Relaxed point defects in TiNb3Al8 (P4mm)

Each is one defect in a periodic cell, named by the atoms that it adds and removes. Nearby atoms may have rearranged, and its site needn't be the most stable one. Unless it was free, the lattice is the bulk crystal's, which may come from another functional.

One interstitial H atom (Al160HNb60Ti20, net moment 3.5 μB), relaxed in r2SCAN with the lattice free:
241
Lattice="7.7366 0 0 7.7366 7.7366 0 -19.3416 -19.3416 64.1258" pbc="T T T"
H 0.001 0.001 0.372
Al 1.938 1.938 2.095
Al 5.801 1.938 2.095
Al 5.801 5.801 2.095
Al 9.675 5.801 2.095
Ti 0.001 0.001 2.307
Ti 3.869 0.001 2.282
Ti 3.869 3.869 2.275
Ti 7.738 3.869 2.282
Al 1.938 0.001 4.273
Al 5.801 0.001 4.273
Al 3.869 1.938 4.273
Al 7.738 1.938 4.273
Al 5.801 3.869 4.273
Al 9.674 3.869 4.273
Al 7.738 5.801 4.273
Al 11.606 5.801 4.273
Nb 0.001 0.001 6.357
Nb 3.869 0.001 6.36
Nb 3.869 3.869 6.366
Nb 7.738 3.869 6.36
Nb -1.934 -1.934 6.453
Nb 1.936 -1.934 6.453
Nb 1.936 1.936 6.453
Nb 5.803 1.936 6.453
Al 0.001 -1.932 8.543
Al 3.869 -1.932 8.544
Al 1.935 0.001 8.543
Al 5.804 0.001 8.543
Al 3.869 1.934 8.544
Al 7.738 1.935 8.543
Al 5.805 3.869 8.544
Al 9.671 3.869 8.544
Al -1.933 -1.933 10.65
Al 1.935 -1.933 10.65
Al 1.935 1.935 10.65
Al 5.804 1.935 10.65
Nb 0.001 0.001 10.675
Nb 3.869 0.001 10.674
Nb 3.869 3.869 10.674
Nb 7.738 3.869 10.674
Al 0.001 -1.933 12.809
Al 3.869 -1.933 12.809
Al 1.935 0.001 12.809
Al 5.803 0.001 12.809
Al 3.869 1.935 12.809
Al 7.738 1.935 12.809
Al 5.803 3.869 12.809
Al 9.672 3.869 12.809
Al -3.867 -3.867 14.936
Al 0.001 -3.867 14.936
Nb -1.933 -1.933 14.944
Nb 1.935 -1.933 14.944
Al 0.001 0.001 14.936
Al 3.869 0.001 14.936
Nb 1.935 1.935 14.944
Nb 5.803 1.935 14.944
Al -1.933 -3.867 17.071
Al 1.935 -3.867 17.071
Al 0.001 -1.933 17.071
Al 3.869 -1.933 17.071
Al 1.935 0.001 17.071
Al 5.804 0.001 17.071
Al 3.869 1.935 17.071
Al 7.738 1.935 17.071
Nb -3.867 -3.867 19.221
Nb 0.001 -3.867 19.221
Al -1.933 -1.933 19.222
Al 1.935 -1.933 19.222
Nb 0.001 0.001 19.221
Nb 3.869 0.001 19.221
Al 1.935 1.935 19.222
Al 5.804 1.935 19.222
Al -3.867 -5.801 21.339
Al 0.001 -5.801 21.339
Al -1.933 -3.867 21.339
Al 1.935 -3.867 21.339
Al 0.001 -1.933 21.339
Al 3.869 -1.933 21.339
Al 1.935 0.001 21.339
Al 5.804 0.001 21.339
Nb -5.801 -5.801 23.44
Nb -1.933 -5.801 23.44
Ti -3.867 -3.867 23.438
Ti 0.001 -3.867 23.438
Nb -1.933 -1.933 23.44
Nb 1.935 -1.933 23.44
Ti 0.001 0.001 23.439
Ti 3.869 0.001 23.438
Al -3.867 -5.801 25.54
Al 0.001 -5.801 25.54
Al -1.933 -3.867 25.54
Al 1.935 -3.867 25.54
Al 0.001 -1.933 25.54
Al 3.869 -1.933 25.54
Al 1.935 0.001 25.54
Al 5.804 0.001 25.54
Nb -7.736 -7.736 27.66
Nb -3.867 -7.736 27.66
Al -5.801 -5.801 27.655
Al -1.933 -5.801 27.655
Nb -3.867 -3.867 27.66
Nb 0.001 -3.867 27.66
Al -1.933 -1.933 27.655
Al 1.935 -1.933 27.655
Al -5.801 -7.736 29.807
Al -1.933 -7.736 29.807
Al -3.867 -5.801 29.807
Al 0.001 -5.801 29.807
Al -1.933 -3.867 29.807
Al 1.935 -3.867 29.807
Al 0.001 -1.933 29.807
Al 3.869 -1.933 29.807
Al -7.736 -7.736 31.939
Al -3.867 -7.736 31.939
Nb -5.801 -5.801 31.936
Nb -1.933 -5.801 31.936
Al -3.867 -3.867 31.939
Al 0.001 -3.867 31.939
Nb -1.933 -1.933 31.936
Nb 1.935 -1.933 31.936
Al -7.736 -9.67 34.068
Al -3.867 -9.67 34.068
Al -5.801 -7.736 34.068
Al -1.933 -7.736 34.068
Al -3.867 -5.801 34.068
Al 0.001 -5.801 34.068
Al -1.933 -3.867 34.068
Al 1.935 -3.867 34.068
Al -9.67 -9.67 36.224
Al -5.801 -9.67 36.224
Nb -7.736 -7.736 36.212
Nb -3.867 -7.736 36.212
Al -5.801 -5.801 36.224
Al -1.933 -5.801 36.224
Nb -3.867 -3.867 36.212
Nb 0.001 -3.867 36.212
Al -7.736 -9.67 38.335
Al -3.867 -9.67 38.335
Al -5.801 -7.736 38.335
Al -1.933 -7.736 38.335
Al -3.867 -5.801 38.335
Al 0.001 -5.801 38.335
Al -1.933 -3.867 38.335
Al 1.935 -3.867 38.335
Ti -11.604 -11.604 40.445
Ti -7.736 -11.604 40.445
Nb -9.67 -9.67 40.432
Nb -5.801 -9.67 40.432
Ti -7.736 -7.736 40.445
Ti -3.867 -7.736 40.445
Nb -5.801 -5.801 40.432
Nb -1.933 -5.801 40.432
Al -9.67 -11.604 42.539
Al -5.801 -11.604 42.539
Al -7.736 -9.67 42.539
Al -3.867 -9.67 42.539
Al -5.801 -7.736 42.539
Al -1.933 -7.736 42.539
Al -3.867 -5.801 42.539
Al 0.001 -5.801 42.539
Nb -11.604 -11.604 44.644
Nb -7.736 -11.604 44.644
Nb -7.736 -7.736 44.644
Nb -3.867 -7.736 44.644
Al -9.67 -9.67 44.671
Al -5.801 -9.67 44.671
Al -5.801 -5.801 44.671
Al -1.933 -5.801 44.671
Al -11.604 -13.538 46.814
Al -7.736 -13.538 46.814
Al -9.67 -11.604 46.814
Al -5.801 -11.604 46.814
Al -7.736 -9.67 46.814
Al -3.867 -9.67 46.814
Al -5.801 -7.736 46.814
Al -1.933 -7.736 46.814
Nb -13.538 -13.538 48.92
Nb -9.67 -13.538 48.92
Nb -9.67 -9.67 48.92
Nb -5.801 -9.67 48.92
Al -11.604 -11.604 48.969
Al -7.736 -11.604 48.969
Al -7.736 -7.736 48.969
Al -3.867 -7.736 48.969
Al -11.604 -13.538 51.087
Al -7.736 -13.538 51.087
Al -9.67 -11.604 51.087
Al -5.801 -11.604 51.087
Al -7.736 -9.67 51.087
Al -3.867 -9.67 51.087
Al -5.801 -7.736 51.087
Al -1.933 -7.736 51.087
Nb -15.472 -15.472 53.197
Nb -11.604 -15.472 53.197
Nb -11.604 -11.604 53.196
Nb -7.736 -11.604 53.197
Al -13.538 -13.538 53.255
Al -9.67 -13.538 53.255
Al -9.67 -9.67 53.255
Al -5.801 -9.67 53.255
Al -13.538 -15.472 55.368
Al -9.669 -15.472 55.368
Al -11.604 -13.538 55.367
Al -7.736 -13.538 55.368
Al -9.669 -11.604 55.367
Al -5.802 -11.604 55.367
Al -7.736 -9.669 55.368
Al -3.867 -9.669 55.367
Nb -13.539 -13.539 57.474
Nb -9.669 -13.539 57.474
Nb -9.669 -9.669 57.474
Nb -5.802 -9.669 57.474
Al -15.472 -15.472 57.569
Al -11.604 -15.472 57.569
Al -11.604 -11.604 57.561
Al -7.736 -11.604 57.569
Al -15.472 -17.406 59.671
Al -11.604 -17.407 59.669
Al -13.539 -15.472 59.671
Al -9.669 -15.472 59.671
Al -11.604 -13.537 59.669
Al -7.736 -13.539 59.671
Al -9.671 -11.604 59.669
Al -5.8 -11.604 59.669
Nb -15.472 -15.472 61.783
Nb -11.604 -15.472 61.782
Nb -11.604 -11.604 61.753
Nb -7.736 -11.604 61.782
Al -17.41 -17.41 62.03
Al -13.534 -17.41 62.03
Al -13.534 -13.534 62.03
Al -9.674 -13.534 62.03
Ti -15.472 -17.402 64.106
Ti -11.604 -17.374 64.114
Ti -13.542 -15.472 64.106
Ti -9.666 -15.472 64.106
Ti -11.604 -13.57 64.114
Ti -7.736 -13.542 64.106
Ti -9.638 -11.604 64.114
Ti -5.833 -11.604 64.114
